Relaxed structures: C2/m CuAl(001) on P63/mmc Pr(0001)

5 cells of CuAl(001) on 10 of Pr(0001), with [110] along [1-100]; the film is strained by +2.5% and −3.1% in the plane and +0.2% along its normal. The learned potential PET-MAD placed the film on the substrate, for up to three pairs of terminations. DFT then relaxed up to 6 Å on each side of the interface, with the rest of the substrate held and the rest of the film rigid, and the same atoms of each slab alone.

The strained slab of C2/m CuAl(001) alone (75 Al and 75 Cu atoms), relaxed in r2SCAN+rVV10:
150
Lattice="0 6.4556 0 -18.6358 0 0 0 0 28.8" pbc="T T F"
Al -4.828 0.086 6.72
Al -8.555 1.377 6.72
Al -12.283 2.668 6.72
Al -16.009 3.959 6.719
Al -1.101 5.251 6.72
Cu -10.858 0.67 6.761
Cu -14.585 1.962 6.761
Cu -18.312 3.253 6.761
Cu -3.404 4.544 6.761
Cu -7.131 5.835 6.761
Al -16.887 1.266 6.894
Al -1.978 2.557 6.894
Al -5.705 3.848 6.894
Al -9.432 5.139 6.893
Al -13.16 6.43 6.893
Cu -2.718 0.228 7.859
Cu -6.445 1.519 7.86
Cu -10.172 2.811 7.857
Cu -13.899 4.102 7.858
Cu -17.626 5.393 7.858
Cu -0.37 1.106 7.968
Cu -4.098 2.397 7.968
Cu -7.825 3.689 7.968
Cu -11.552 4.98 7.968
Cu -15.279 6.271 7.968
Al -10.897 0.565 9.233
Al -14.624 1.857 9.233
Al -18.351 3.148 9.233
Al -3.443 4.439 9.233
Al -7.17 5.73 9.233
Al -4.68 0.58 9.461
Al -8.408 1.871 9.461
Al -12.135 3.162 9.461
Al -15.862 4.453 9.461
Al -0.953 5.744 9.461
Al -17.103 0.563 9.734
Al -2.195 1.854 9.734
Al -5.922 3.146 9.734
Al -9.649 4.436 9.734
Al -13.376 5.728 9.734
Cu -8.996 0.034 10.926
Cu -12.723 1.325 10.926
Cu -16.45 2.616 10.926
Cu -1.542 3.907 10.926
Cu -5.269 5.198 10.926
Cu -6.624 0.973 11.007
Cu -10.352 2.264 11.007
Cu -14.079 3.556 11.007
Cu -17.806 4.847 11.007
Cu -2.897 6.138 11.007
Al -11.073 0.012 12.262
Cu -17.117 0.54 12.291
Al -4.527 1.067 12.32
Al -14.8 1.304 12.262
Cu -2.208 1.832 12.291
Al -8.254 2.358 12.32
Al -18.527 2.595 12.262
Cu -5.935 3.123 12.291
Al -11.982 3.649 12.32
Al -3.618 3.886 12.262
Cu -9.662 4.414 12.291
Al -15.709 4.94 12.32
Al -7.346 5.177 12.262
Cu -13.39 5.705 12.291
Al -0.8 6.232 12.32
Cu -8.972 0.098 13.566
Cu -12.699 1.389 13.566
Cu -16.426 2.68 13.566
Cu -1.518 3.971 13.566
Cu -5.245 5.262 13.566
Cu -6.606 1.046 13.662
Cu -10.334 2.337 13.662
Cu -14.061 3.628 13.662
Cu -17.788 4.919 13.662
Cu -2.879 6.21 13.662
Al -17.132 0.493 14.86
Al -2.223 1.784 14.86
Al -5.95 3.075 14.86
Al -9.678 4.366 14.86
Al -13.405 5.657 14.86
Al -10.918 0.503 15.101
Al -14.646 1.794 15.101
Al -18.373 3.085 15.101
Al -3.464 4.377 15.101
Al -7.191 5.668 15.101
Al -4.706 0.514 15.344
Al -8.433 1.805 15.344
Al -12.16 3.096 15.344
Al -15.887 4.387 15.344
Al -0.979 5.678 15.344
Cu -0.32 1.252 16.54
Cu -4.047 2.543 16.54
Cu -7.774 3.834 16.54
Cu -11.501 5.126 16.54
Cu -15.229 6.417 16.54
Cu -12.863 0.909 16.637
Cu -16.59 2.2 16.637
Cu -1.681 3.491 16.637
Cu -5.409 4.782 16.637
Cu -9.136 6.073 16.637
Cu -4.719 0.475 17.893
Al -10.756 1.022 17.942
Al -2.406 1.22 17.877
Cu -8.446 1.767 17.893
Al -14.484 2.313 17.942
Al -6.133 2.511 17.877
Cu -12.173 3.058 17.893
Al -18.211 3.604 17.942
Al -9.86 3.802 17.877
Cu -15.901 4.349 17.893
Al -3.302 4.895 17.942
Al -13.587 5.093 17.877
Cu -0.992 5.64 17.893
Al -7.029 6.186 17.942
Al -17.314 6.385 17.877
Cu -15.215 0.03 19.151
Cu -12.851 0.949 19.193
Cu -0.307 1.321 19.151
Cu -16.579 2.24 19.193
Cu -4.034 2.612 19.151
Cu -1.67 3.531 19.193
Cu -7.761 3.903 19.151
Cu -5.397 4.822 19.193
Cu -11.488 5.194 19.151
Cu -9.124 6.113 19.193
Al -4.759 0.38 20.449
Al -8.487 1.671 20.449
Al -12.214 2.962 20.449
Al -15.941 4.253 20.449
Al -1.032 5.544 20.449
Al -17.118 0.565 20.79
Al -2.209 1.856 20.79
Al -5.936 3.147 20.79
Al -9.664 4.438 20.79
Al -13.391 5.729 20.79
Al -10.941 0.43 20.947
Al -14.668 1.721 20.947
Al -18.395 3.012 20.947
Al -3.487 4.303 20.947
Al -7.214 5.594 20.947
Cu -6.571 1.207 21.973
Cu -10.299 2.498 21.973
Cu -14.026 3.789 21.973
Cu -17.753 5.08 21.973
Cu -2.844 6.372 21.973
Cu -0.468 0.834 22.054
Cu -4.195 2.125 22.054
Cu -7.922 3.416 22.054
Cu -11.649 4.707 22.054
Cu -15.376 5.999 22.054
